Relaxed structures from a DFT study of PF3 adsorbed on Ru(0001) precovered with 5.7 CO per nm²

They can include metastable forms and reference structures, such as a clean host or a free molecule. Learned potentials proposed many of the starting structures, and made any amorphous part.

A slab (C9O9Ru100), relaxed in rev-vdW-DF2 with the first 50 atoms held:
118
Lattice="13.5531 0 0 -6.7765 11.7373 0 0 0 25" pbc="T T F"
Ru 0 1.565 6
Ru 2.711 1.565 6
Ru 5.421 1.565 6
Ru 8.132 1.565 6
Ru 10.842 1.565 6
Ru -1.355 3.912 6
Ru 1.355 3.912 6
Ru 4.066 3.912 6
Ru 6.777 3.912 6
Ru 9.487 3.912 6
Ru -2.711 6.26 6
Ru 0 6.26 6
Ru 2.711 6.26 6
Ru 5.421 6.26 6
Ru 8.132 6.26 6
Ru -4.066 8.607 6
Ru -1.355 8.607 6
Ru 1.355 8.607 6
Ru 4.066 8.607 6
Ru 6.776 8.607 6
Ru -5.421 10.955 6
Ru -2.711 10.955 6
Ru 0 10.955 6
Ru 2.711 10.955 6
Ru 5.421 10.955 6
Ru 1.355 0.782 8.138
Ru 4.066 0.782 8.138
Ru 6.777 0.782 8.138
Ru 9.487 0.782 8.138
Ru 12.198 0.782 8.138
Ru 0 3.13 8.138
Ru 2.711 3.13 8.138
Ru 5.421 3.13 8.138
Ru 8.132 3.13 8.138
Ru 10.843 3.13 8.138
Ru -1.355 5.477 8.138
Ru 1.355 5.477 8.138
Ru 4.066 5.477 8.138
Ru 6.777 5.477 8.138
Ru 9.487 5.477 8.138
Ru -2.711 7.825 8.138
Ru 0 7.825 8.138
Ru 2.711 7.825 8.138
Ru 5.421 7.825 8.138
Ru 8.132 7.825 8.138
Ru -4.066 10.172 8.138
Ru -1.355 10.172 8.138
Ru 1.355 10.172 8.138
Ru 4.066 10.172 8.138
Ru 6.777 10.172 8.138
Ru 8.14 1.543 10.27
Ru 0.014 1.559 10.265
Ru 2.695 1.555 10.265
Ru 5.443 1.565 10.268
Ru 10.842 1.584 10.267
Ru -1.371 3.902 10.259
Ru 1.375 3.915 10.261
Ru 4.072 3.895 10.268
Ru 6.777 3.932 10.264
Ru 9.504 3.906 10.266
Ru 0.007 6.246 10.287
Ru -2.693 6.259 10.277
Ru 2.717 6.273 10.27
Ru 5.435 6.253 10.264
Ru 8.118 6.252 10.267
Ru -4.06 8.589 10.261
Ru -1.348 8.623 10.282
Ru 1.366 8.597 10.267
Ru 4.05 8.603 10.257
Ru 6.797 8.61 10.268
Ru -2.697 10.944 10.259
Ru 5.429 10.936 10.268
Ru -5.42 10.973 10.266
Ru -0.013 10.953 10.269
Ru 2.732 10.959 10.265
Ru 1.373 0.772 12.335
Ru 6.79 0.771 12.321
Ru 9.501 0.774 12.318
Ru 2.722 3.12 12.318
Ru 5.438 3.128 12.316
Ru 10.86 3.117 12.337
Ru -1.328 5.495 12.326
Ru 1.364 5.495 12.325
Ru 6.793 5.468 12.334
Ru -2.671 7.819 12.327
Ru 0.006 7.813 12.333
Ru 2.704 7.812 12.332
Ru 8.141 7.814 12.318
Ru -1.34 10.151 12.336
Ru 4.07 10.161 12.316
Ru 6.791 10.171 12.317
Ru 4.091 0.796 12.446
Ru 12.201 0.755 12.449
Ru 0.028 3.148 12.449
Ru 8.134 3.103 12.446
Ru 4.072 5.447 12.45
Ru 9.513 5.491 12.448
Ru 5.448 7.839 12.445
Ru -4.063 10.142 12.449
Ru 1.367 10.164 12.459
C 12.126 0.554 14.331
C 4.247 0.997 14.323
C 8.049 2.907 14.328
C 0.195 3.323 14.327
C 3.988 5.247 14.33
C 9.648 5.694 14.326
C 5.581 8.041 14.323
C -4.15 9.956 14.332
C 1.373 10.179 14.35
O 12.086 0.437 15.481
O 4.341 1.117 15.471
O 8.003 2.794 15.479
O 0.299 3.414 15.476
O 3.942 5.13 15.481
O 9.725 5.812 15.475
O 5.664 8.159 15.472
O -4.201 9.849 15.483
O 1.377 10.188 15.507

A slab (C9O9Ru100), relaxed in rev-vdW-DF2 with the first 50 atoms held:
118
Lattice="13.5531 0 0 -6.7765 11.7373 0 0 0 25" pbc="T T F"
Ru 0 1.565 6
Ru 2.711 1.565 6
Ru 5.421 1.565 6
Ru 8.132 1.565 6
Ru 10.842 1.565 6
Ru -1.355 3.912 6
Ru 1.355 3.912 6
Ru 4.066 3.912 6
Ru 6.777 3.912 6
Ru 9.487 3.912 6
Ru -2.711 6.26 6
Ru 0 6.26 6
Ru 2.711 6.26 6
Ru 5.421 6.26 6
Ru 8.132 6.26 6
Ru -4.066 8.607 6
Ru -1.355 8.607 6
Ru 1.355 8.607 6
Ru 4.066 8.607 6
Ru 6.776 8.607 6
Ru -5.421 10.955 6
Ru -2.711 10.955 6
Ru 0 10.955 6
Ru 2.711 10.955 6
Ru 5.421 10.955 6
Ru 1.355 0.782 8.138
Ru 4.066 0.782 8.138
Ru 6.777 0.782 8.138
Ru 9.487 0.782 8.138
Ru 12.198 0.782 8.138
Ru 0 3.13 8.138
Ru 2.711 3.13 8.138
Ru 5.421 3.13 8.138
Ru 8.132 3.13 8.138
Ru 10.843 3.13 8.138
Ru -1.355 5.477 8.138
Ru 1.355 5.477 8.138
Ru 4.066 5.477 8.138
Ru 6.777 5.477 8.138
Ru 9.487 5.477 8.138
Ru -2.711 7.825 8.138
Ru 0 7.825 8.138
Ru 2.711 7.825 8.138
Ru 5.421 7.825 8.138
Ru 8.132 7.825 8.138
Ru -4.066 10.172 8.138
Ru -1.355 10.172 8.138
Ru 1.355 10.172 8.138
Ru 4.066 10.172 8.138
Ru 6.777 10.172 8.138
Ru 0.014 1.573 10.262
Ru 2.711 1.553 10.254
Ru 5.42 1.571 10.291
Ru 8.131 1.551 10.253
Ru 10.827 1.574 10.263
Ru -1.357 3.892 10.266
Ru 1.335 3.925 10.265
Ru 4.072 3.904 10.274
Ru 6.77 3.904 10.275
Ru 9.507 3.924 10.265
Ru 2.705 6.246 10.261
Ru 8.136 6.245 10.262
Ru -2.725 6.271 10.268
Ru 0.014 6.271 10.268
Ru 5.421 6.265 10.27
Ru -4.058 8.604 10.259
Ru -1.357 8.591 10.278
Ru 1.349 8.604 10.259
Ru 4.063 8.615 10.268
Ru 6.779 8.616 10.267
Ru 5.422 10.945 10.278
Ru -5.439 10.952 10.255
Ru -2.701 10.96 10.269
Ru -0.007 10.959 10.268
Ru 2.727 10.951 10.256
Ru 1.359 0.775 12.314
Ru 9.488 0.775 12.315
Ru -0.003 3.122 12.32
Ru 10.847 3.124 12.321
Ru 1.352 5.472 12.325
Ru 4.097 5.47 12.323
Ru 6.749 5.472 12.323
Ru 9.492 5.471 12.324
Ru -2.686 7.83 12.333
Ru -0.023 7.834 12.333
Ru 5.424 7.813 12.323
Ru -1.351 10.137 12.323
Ru 4.083 10.168 12.33
Ru 6.764 10.166 12.33
Ru 4.04 0.779 12.391
Ru 6.805 0.776 12.39
Ru 2.681 3.145 12.44
Ru 8.165 3.141 12.442
Ru 5.422 3.169 12.394
Ru -1.352 5.479 12.449
Ru 2.723 7.791 12.444
Ru 8.124 7.793 12.446
Ru -4.047 10.188 12.443
Ru 1.344 10.187 12.445
Ru 12.2 0.781 12.45
C 5.423 1.489 13.777
C 12.212 0.79 14.343
C 2.562 3.22 14.331
C 8.295 3.226 14.332
C -1.348 5.441 14.342
C 2.768 7.572 14.325
C 8.087 7.581 14.328
C -3.945 10.404 14.324
C 1.263 10.407 14.327
O 5.427 1.584 14.968
O 12.22 0.787 15.5
O 2.492 3.266 15.484
O 8.371 3.279 15.484
O -1.344 5.419 15.499
O 2.793 7.447 15.475
O 8.068 7.458 15.478
O -3.884 10.524 15.473
O 1.216 10.53 15.476

A slab (C9O9Ru100), relaxed in rev-vdW-DF2 with the first 50 atoms held:
118
Lattice="13.5531 0 0 -6.7765 11.7373 0 0 0 25" pbc="T T F"
Ru 0 1.565 6
Ru 2.711 1.565 6
Ru 5.421 1.565 6
Ru 8.132 1.565 6
Ru 10.842 1.565 6
Ru -1.355 3.912 6
Ru 1.355 3.912 6
Ru 4.066 3.912 6
Ru 6.777 3.912 6
Ru 9.487 3.912 6
Ru -2.711 6.26 6
Ru 0 6.26 6
Ru 2.711 6.26 6
Ru 5.421 6.26 6
Ru 8.132 6.26 6
Ru -4.066 8.607 6
Ru -1.355 8.607 6
Ru 1.355 8.607 6
Ru 4.066 8.607 6
Ru 6.776 8.607 6
Ru -5.421 10.955 6
Ru -2.711 10.955 6
Ru 0 10.955 6
Ru 2.711 10.955 6
Ru 5.421 10.955 6
Ru 1.355 0.782 8.138
Ru 4.066 0.782 8.138
Ru 6.777 0.782 8.138
Ru 9.487 0.782 8.138
Ru 12.198 0.782 8.138
Ru 0 3.13 8.138
Ru 2.711 3.13 8.138
Ru 5.421 3.13 8.138
Ru 8.132 3.13 8.138
Ru 10.843 3.13 8.138
Ru -1.355 5.477 8.138
Ru 1.355 5.477 8.138
Ru 4.066 5.477 8.138
Ru 6.777 5.477 8.138
Ru 9.487 5.477 8.138
Ru -2.711 7.825 8.138
Ru 0 7.825 8.138
Ru 2.711 7.825 8.138
Ru 5.421 7.825 8.138
Ru 8.132 7.825 8.138
Ru -4.066 10.172 8.138
Ru -1.355 10.172 8.138
Ru 1.355 10.172 8.138
Ru 4.066 10.172 8.138
Ru 6.777 10.172 8.138
Ru 8.14 1.55 10.269
Ru 0.005 1.555 10.275
Ru 2.692 1.563 10.257
Ru 5.439 1.571 10.267
Ru 10.848 1.568 10.281
Ru -1.37 3.915 10.268
Ru 1.378 3.921 10.268
Ru 4.071 3.894 10.264
Ru 6.771 3.93 10.258
Ru 9.498 3.905 10.259
Ru 0.007 6.239 10.27
Ru 8.125 6.248 10.269
Ru -2.693 6.263 10.27
Ru 2.701 6.272 10.273
Ru 5.434 6.261 10.274
Ru -4.06 8.591 10.259
Ru -1.36 8.626 10.262
Ru 1.379 8.604 10.256
Ru 4.055 8.591 10.262
Ru 6.78 8.617 10.274
Ru -2.7 10.949 10.264
Ru -0.015 10.949 10.271
Ru -5.414 10.966 10.269
Ru 2.719 10.959 10.262
Ru 5.432 10.954 10.275
Ru 1.349 0.773 12.333
Ru 6.776 0.783 12.32
Ru 9.515 0.793 12.331
Ru 12.208 0.791 12.334
Ru 2.717 3.126 12.318
Ru 5.429 3.138 12.317
Ru 10.856 3.104 12.333
Ru -1.346 5.468 12.323
Ru 1.369 5.47 12.324
Ru 6.784 5.492 12.33
Ru -2.699 7.824 12.318
Ru 2.726 7.818 12.336
Ru 5.444 7.813 12.324
Ru 8.115 7.818 12.322
Ru -1.35 10.164 12.333
Ru 6.799 10.162 12.328
Ru 4.088 0.798 12.442
Ru 8.132 3.101 12.447
Ru 9.513 5.49 12.448
Ru 0 7.8 12.439
Ru 1.351 10.194 12.432
Ru 0.008 3.127 12.455
Ru 4.075 5.474 12.458
Ru -4.065 10.137 12.45
Ru 4.109 10.169 12.45
C 4.228 0.975 14.323
C 8.017 2.911 14.329
C 0.04 3.151 14.347
C 4.082 5.463 14.349
C 9.664 5.677 14.325
C -0.057 7.542 14.315
C -4.133 9.926 14.331
C 4.383 10.127 14.324
C 1.225 10.47 14.304
O 1.15 10.632 15.447
O 4.318 1.074 15.473
O 7.953 2.794 15.478
O 0.059 3.163 15.505
O 4.087 5.46 15.507
O 9.755 5.787 15.474
O -0.09 7.392 15.463
O -4.166 9.804 15.481
O 4.542 10.109 15.471

A slab (C9O9Ru100), relaxed in rev-vdW-DF2 with the first 50 atoms held:
118
Lattice="13.5531 0 0 -6.7765 11.7373 0 0 0 25" pbc="T T F"
Ru 0 1.565 6
Ru 2.711 1.565 6
Ru 5.421 1.565 6
Ru 8.132 1.565 6
Ru 10.842 1.565 6
Ru -1.355 3.912 6
Ru 1.355 3.912 6
Ru 4.066 3.912 6
Ru 6.777 3.912 6
Ru 9.487 3.912 6
Ru -2.711 6.26 6
Ru 0 6.26 6
Ru 2.711 6.26 6
Ru 5.421 6.26 6
Ru 8.132 6.26 6
Ru -4.066 8.607 6
Ru -1.355 8.607 6
Ru 1.355 8.607 6
Ru 4.066 8.607 6
Ru 6.776 8.607 6
Ru -5.421 10.955 6
Ru -2.711 10.955 6
Ru 0 10.955 6
Ru 2.711 10.955 6
Ru 5.421 10.955 6
Ru 1.355 0.782 8.138
Ru 4.066 0.782 8.138
Ru 6.777 0.782 8.138
Ru 9.487 0.782 8.138
Ru 12.198 0.782 8.138
Ru 0 3.13 8.138
Ru 2.711 3.13 8.138
Ru 5.421 3.13 8.138
Ru 8.132 3.13 8.138
Ru 10.843 3.13 8.138
Ru -1.355 5.477 8.138
Ru 1.355 5.477 8.138
Ru 4.066 5.477 8.138
Ru 6.777 5.477 8.138
Ru 9.487 5.477 8.138
Ru -2.711 7.825 8.138
Ru 0 7.825 8.138
Ru 2.711 7.825 8.138
Ru 5.421 7.825 8.138
Ru 8.132 7.825 8.138
Ru -4.066 10.172 8.138
Ru -1.355 10.172 8.138
Ru 1.355 10.172 8.138
Ru 4.066 10.172 8.138
Ru 6.777 10.172 8.138
Ru 0 1.553 10.264
Ru 2.695 1.576 10.264
Ru 5.422 1.578 10.258
Ru 8.138 1.578 10.259
Ru 10.855 1.576 10.26
Ru -1.364 3.924 10.265
Ru 1.361 3.92 10.271
Ru 4.075 3.912 10.286
Ru 6.778 3.902 10.268
Ru 9.475 3.913 10.307
Ru -2.708 6.249 10.266
Ru 0.005 6.269 10.263
Ru 2.707 6.255 10.273
Ru 5.402 6.277 10.256
Ru 8.143 6.271 10.258
Ru -4.082 8.617 10.263
Ru -1.349 8.614 10.274
Ru 1.347 8.612 10.274
Ru 4.081 8.617 10.27
Ru 6.775 8.592 10.262
Ru -2.703 10.941 10.257
Ru 2.703 10.937 10.253
Ru -5.407 10.966 10.263
Ru -0.003 10.955 10.264
Ru 5.407 10.965 10.26
Ru 1.339 0.783 12.32
Ru 12.214 0.79 12.316
Ru 5.398 3.149 12.333
Ru 2.717 3.157 12.331
Ru -1.319 5.499 12.323
Ru 1.355 5.479 12.33
Ru 4.055 5.464 12.327
Ru -0.001 7.834 12.333
Ru 5.426 7.832 12.323
Ru 8.138 7.827 12.318
Ru -4.065 10.167 12.317
Ru -1.343 10.17 12.329
Ru 1.343 10.169 12.327
Ru 4.072 10.169 12.317
Ru 4.033 0.791 12.442
Ru 6.778 0.8 12.426
Ru 9.523 0.75 12.434
Ru 8.129 3.133 12.399
Ru 10.875 3.121 12.392
Ru 6.743 5.494 12.44
Ru 9.486 5.514 12.392
Ru 0.003 3.137 12.454
Ru -2.704 7.828 12.452
Ru 2.71 7.829 12.452
Ru 6.778 10.172 12.451
C 9.521 3.944 13.781
C 9.881 0.593 14.292
C 3.649 0.753 14.298
C 6.777 0.928 14.319
C -0.022 3.087 14.347
C 6.637 5.588 14.333
C -2.749 7.813 14.346
C 2.756 7.839 14.344
C 6.777 10.162 14.343
O 9.513 3.921 14.976
O 10.086 0.506 15.428
O 3.425 0.732 15.434
O 6.774 0.999 15.472
O -0.037 3.058 15.503
O 6.578 5.639 15.485
O -2.771 7.808 15.502
O 2.782 7.847 15.501
O 6.776 10.157 15.5

A slab (C9F3O9PRu100), relaxed in rev-vdW-DF2 with the first 50 atoms held:
122
Lattice="13.5531 0 0 -6.7765 11.7373 0 0 0 22.5" pbc="T T F"
Ru 0 1.565 6
Ru 2.711 1.565 6
Ru 5.421 1.565 6
Ru 8.132 1.565 6
Ru 10.842 1.565 6
Ru -1.355 3.912 6
Ru 1.355 3.912 6
Ru 4.066 3.912 6
Ru 6.777 3.912 6
Ru 9.487 3.912 6
Ru -2.711 6.26 6
Ru 0 6.26 6
Ru 2.711 6.26 6
Ru 5.421 6.26 6
Ru 8.132 6.26 6
Ru -4.066 8.607 6
Ru -1.355 8.607 6
Ru 1.355 8.607 6
Ru 4.066 8.607 6
Ru 6.776 8.607 6
Ru -5.421 10.955 6
Ru -2.711 10.955 6
Ru 0 10.955 6
Ru 2.711 10.955 6
Ru 5.421 10.955 6
Ru 1.355 0.782 8.138
Ru 4.066 0.782 8.138
Ru 6.777 0.782 8.138
Ru 9.487 0.782 8.138
Ru 12.198 0.782 8.138
Ru 0 3.13 8.138
Ru 2.711 3.13 8.138
Ru 5.421 3.13 8.138
Ru 8.132 3.13 8.138
Ru 10.843 3.13 8.138
Ru -1.355 5.477 8.138
Ru 1.355 5.477 8.138
Ru 4.066 5.477 8.138
Ru 6.777 5.477 8.138
Ru 9.487 5.477 8.138
Ru -2.711 7.825 8.138
Ru 0 7.825 8.138
Ru 2.711 7.825 8.138
Ru 5.421 7.825 8.138
Ru 8.132 7.825 8.138
Ru -4.066 10.172 8.138
Ru -1.355 10.172 8.138
Ru 1.355 10.172 8.138
Ru 4.066 10.172 8.138
Ru 6.777 10.172 8.138
Ru 8.129 1.547 10.27
Ru 0 1.555 10.254
Ru 2.696 1.562 10.266
Ru 5.447 1.567 10.266
Ru 10.823 1.583 10.265
Ru -1.366 3.896 10.254
Ru 1.36 3.927 10.259
Ru 4.066 3.897 10.261
Ru 6.758 3.924 10.266
Ru 9.502 3.92 10.27
Ru 8.127 6.234 10.266
Ru -2.727 6.266 10.267
Ru 0.01 6.252 10.269
Ru 2.707 6.265 10.271
Ru 5.436 6.266 10.257
Ru -4.062 8.617 10.258
Ru -1.35 8.598 10.255
Ru 1.349 8.601 10.268
Ru 4.057 8.599 10.274
Ru 6.776 8.613 10.272
Ru -5.418 10.954 10.294
Ru -2.716 10.953 10.255
Ru -0.009 10.967 10.26
Ru 2.719 10.965 10.259
Ru 5.429 10.952 10.276
Ru 6.773 0.789 12.332
Ru 9.481 0.786 12.321
Ru 2.714 3.135 12.312
Ru 5.424 3.134 12.317
Ru 10.834 3.128 12.331
Ru 1.358 5.502 12.328
Ru 6.771 5.475 12.324
Ru 9.482 5.473 12.32
Ru -2.712 7.821 12.315
Ru 0.014 7.809 12.324
Ru 2.718 7.821 12.327
Ru 5.409 7.842 12.324
Ru 4.078 10.144 12.322
Ru 1.353 0.798 12.393
Ru 4.082 0.825 12.438
Ru 12.152 0.779 12.435
Ru 0.036 3.131 12.43
Ru 8.133 3.124 12.447
Ru -1.374 5.493 12.437
Ru 8.135 7.787 12.44
Ru -1.377 10.144 12.436
Ru 6.737 10.142 12.397
Ru -4.068 10.163 12.39
Ru 1.378 10.172 12.424
Ru 4.07 5.478 12.456
C -5.397 10.954 13.782
C 11.947 0.747 14.321
C 4.118 1.162 14.307
C 0.435 3.131 14.286
C 8.136 3.114 14.341
C 4.075 5.451 14.349
C -1.543 5.65 14.319
C 8.161 7.627 14.332
C -1.838 9.86 14.257
P 1.514 10.185 14.631
O -5.455 10.958 14.975
F 2.928 10.249 15.337
O 4.132 1.355 15.447
O 0.664 3.135 15.421
F 0.939 8.962 15.45
O -2.093 9.709 15.377
O 11.837 0.737 15.471
O 8.141 3.104 15.498
O 4.072 5.431 15.505
O -1.636 5.746 15.468
O 8.182 7.538 15.484
F 0.82 11.34 15.455

A slab (C9F3O9PRu100), relaxed in rev-vdW-DF2 with the first 50 atoms held:
122
Lattice="13.5531 0 0 -6.7765 11.7373 0 0 0 22.5" pbc="T T F"
Ru 0 1.565 6
Ru 2.711 1.565 6
Ru 5.421 1.565 6
Ru 8.132 1.565 6
Ru 10.842 1.565 6
Ru -1.355 3.912 6
Ru 1.355 3.912 6
Ru 4.066 3.912 6
Ru 6.777 3.912 6
Ru 9.487 3.912 6
Ru -2.711 6.26 6
Ru 0 6.26 6
Ru 2.711 6.26 6
Ru 5.421 6.26 6
Ru 8.132 6.26 6
Ru -4.066 8.607 6
Ru -1.355 8.607 6
Ru 1.355 8.607 6
Ru 4.066 8.607 6
Ru 6.776 8.607 6
Ru -5.421 10.955 6
Ru -2.711 10.955 6
Ru 0 10.955 6
Ru 2.711 10.955 6
Ru 5.421 10.955 6
Ru 1.355 0.782 8.138
Ru 4.066 0.782 8.138
Ru 6.777 0.782 8.138
Ru 9.487 0.782 8.138
Ru 12.198 0.782 8.138
Ru 0 3.13 8.138
Ru 2.711 3.13 8.138
Ru 5.421 3.13 8.138
Ru 8.132 3.13 8.138
Ru 10.843 3.13 8.138
Ru -1.355 5.477 8.138
Ru 1.355 5.477 8.138
Ru 4.066 5.477 8.138
Ru 6.777 5.477 8.138
Ru 9.487 5.477 8.138
Ru -2.711 7.825 8.138
Ru 0 7.825 8.138
Ru 2.711 7.825 8.138
Ru 5.421 7.825 8.138
Ru 8.132 7.825 8.138
Ru -4.066 10.172 8.138
Ru -1.355 10.172 8.138
Ru 1.355 10.172 8.138
Ru 4.066 10.172 8.138
Ru 6.777 10.172 8.138
Ru 2.707 1.548 10.275
Ru 0.013 1.578 10.275
Ru 5.402 1.563 10.269
Ru 8.139 1.555 10.273
Ru 10.832 1.573 10.275
Ru -1.345 3.897 10.26
Ru 1.332 3.912 10.256
Ru 4.07 3.936 10.263
Ru 6.772 3.901 10.258
Ru 9.484 3.926 10.272
Ru -2.721 6.262 10.275
Ru -0.002 6.267 10.266
Ru 2.728 6.252 10.271
Ru 5.413 6.256 10.264
Ru 8.123 6.272 10.269
Ru -4.06 8.602 10.269
Ru -1.359 8.598 10.261
Ru 1.34 8.599 10.264
Ru 4.052 8.615 10.263
Ru 6.792 8.609 10.253
Ru 5.417 10.938 10.265
Ru -5.441 10.967 10.271
Ru -2.705 10.968 10.258
Ru -0.003 10.956 10.261
Ru 2.714 10.971 10.264
Ru 1.344 0.784 12.327
Ru 4.064 0.783 12.329
Ru 9.494 0.808 12.33
Ru -0.013 3.13 12.332
Ru 5.411 3.131 12.316
Ru 8.159 3.13 12.322
Ru 10.825 3.131 12.323
Ru 4.069 5.475 12.334
Ru 9.476 5.477 12.324
Ru -2.739 7.816 12.329
Ru -0.008 7.83 12.327
Ru 2.713 7.826 12.315
Ru 8.143 7.817 12.327
Ru 4.074 10.181 12.316
Ru 6.764 10.168 12.316
Ru 6.775 0.819 12.445
Ru 12.197 0.785 12.438
Ru 2.718 3.107 12.436
Ru 6.785 5.445 12.449
Ru -1.387 5.479 12.448
Ru 1.37 5.501 12.432
Ru 5.405 7.844 12.445
Ru -4.103 10.18 12.444
Ru -1.359 10.15 12.422
Ru 1.393 10.157 12.443
C 6.814 1.12 14.316
C 2.774 2.827 14.311
C 6.871 5.225 14.329
C -1.623 5.44 14.327
C 1.532 5.773 14.303
C 5.282 8.005 14.329
C -1.325 9.961 14.311
C 1.812 10.036 14.289
C -4.413 10.232 14.313
P 12.171 0.829 14.643
F 10.79 0.93 15.409
F -0.637 1.996 15.411
O 1.625 5.934 15.445
O 2.05 9.967 15.421
O 6.843 1.292 15.46
O 2.807 2.662 15.456
O 6.918 5.098 15.478
O -1.758 5.424 15.476
O 5.201 8.095 15.479
O -1.305 9.849 15.461
O -4.589 10.256 15.457
F 5.998 11.361 15.464

A slab (C9F3O9PRu100), relaxed in rev-vdW-DF2 with the first 50 atoms held:
122
Lattice="13.5531 0 0 -6.7765 11.7373 0 0 0 22.5" pbc="T T F"
Ru 0 1.565 6
Ru 2.711 1.565 6
Ru 5.421 1.565 6
Ru 8.132 1.565 6
Ru 10.842 1.565 6
Ru -1.355 3.912 6
Ru 1.355 3.912 6
Ru 4.066 3.912 6
Ru 6.777 3.912 6
Ru 9.487 3.912 6
Ru -2.711 6.26 6
Ru 0 6.26 6
Ru 2.711 6.26 6
Ru 5.421 6.26 6
Ru 8.132 6.26 6
Ru -4.066 8.607 6
Ru -1.355 8.607 6
Ru 1.355 8.607 6
Ru 4.066 8.607 6
Ru 6.776 8.607 6
Ru -5.421 10.955 6
Ru -2.711 10.955 6
Ru 0 10.955 6
Ru 2.711 10.955 6
Ru 5.421 10.955 6
Ru 1.355 0.782 8.138
Ru 4.066 0.782 8.138
Ru 6.777 0.782 8.138
Ru 9.487 0.782 8.138
Ru 12.198 0.782 8.138
Ru 0 3.13 8.138
Ru 2.711 3.13 8.138
Ru 5.421 3.13 8.138
Ru 8.132 3.13 8.138
Ru 10.843 3.13 8.138
Ru -1.355 5.477 8.138
Ru 1.355 5.477 8.138
Ru 4.066 5.477 8.138
Ru 6.777 5.477 8.138
Ru 9.487 5.477 8.138
Ru -2.711 7.825 8.138
Ru 0 7.825 8.138
Ru 2.711 7.825 8.138
Ru 5.421 7.825 8.138
Ru 8.132 7.825 8.138
Ru -4.066 10.172 8.138
Ru -1.355 10.172 8.138
Ru 1.355 10.172 8.138
Ru 4.066 10.172 8.138
Ru 6.777 10.172 8.138
Ru 2.71 1.538 10.262
Ru 0.019 1.574 10.266
Ru 5.403 1.575 10.262
Ru 8.139 1.556 10.274
Ru 10.837 1.556 10.279
Ru -1.349 3.898 10.258
Ru 1.347 3.925 10.264
Ru 4.076 3.924 10.262
Ru 6.771 3.9 10.257
Ru 9.487 3.917 10.27
Ru 2.711 6.242 10.299
Ru -2.71 6.266 10.265
Ru 0.009 6.26 10.254
Ru 5.413 6.26 10.252
Ru 8.131 6.266 10.267
Ru -4.066 8.597 10.278
Ru -1.378 8.609 10.252
Ru 1.363 8.606 10.262
Ru 4.06 8.606 10.263
Ru 6.798 8.609 10.253
Ru -0.002 10.945 10.251
Ru 5.422 10.942 10.255
Ru -5.436 10.963 10.265
Ru -2.697 10.963 10.262
Ru 2.71 10.959 10.287
Ru 1.359 0.774 12.319
Ru 4.067 0.774 12.318
Ru 0.005 3.132 12.317
Ru 5.423 3.13 12.318
Ru 8.161 3.122 12.321
Ru 10.82 3.126 12.321
Ru 9.49 5.469 12.324
Ru -2.725 7.816 12.328
Ru 8.149 7.817 12.329
Ru -1.353 10.17 12.313
Ru 6.777 10.17 12.316
Ru 6.748 0.796 12.438
Ru 9.487 0.812 12.391
Ru 12.23 0.795 12.438
Ru 2.719 3.094 12.432
Ru -1.363 5.443 12.447
Ru 6.791 5.441 12.444
Ru 1.342 5.463 12.396
Ru 4.083 5.465 12.395
Ru 2.713 7.831 12.384
Ru -0.017 7.858 12.426
Ru 5.443 7.857 12.43
Ru -4.065 10.17 12.447
Ru 1.332 10.162 12.383
Ru 4.085 10.163 12.389
C 2.716 6.231 13.785
C 2.698 10.854 13.781
C 6.627 0.88 14.33
C 2.833 2.948 14.322
C -1.37 5.221 14.328
C 6.803 5.192 14.322
C -0.034 8.127 14.308
C 5.471 8.09 14.316
C -4.066 10.193 14.34
P 12.392 0.943 14.644
O 2.709 6.266 14.978
O 2.679 10.942 14.972
F 0.043 1.746 15.288
O 6.558 0.935 15.482
F 11.236 1.633 15.462
O 2.916 2.872 15.471
O 6.811 5.047 15.47
O -1.374 5.087 15.477
O 5.486 8.211 15.464
O -0.043 8.275 15.453
O -4.071 10.203 15.497
F 5.762 11.372 15.509
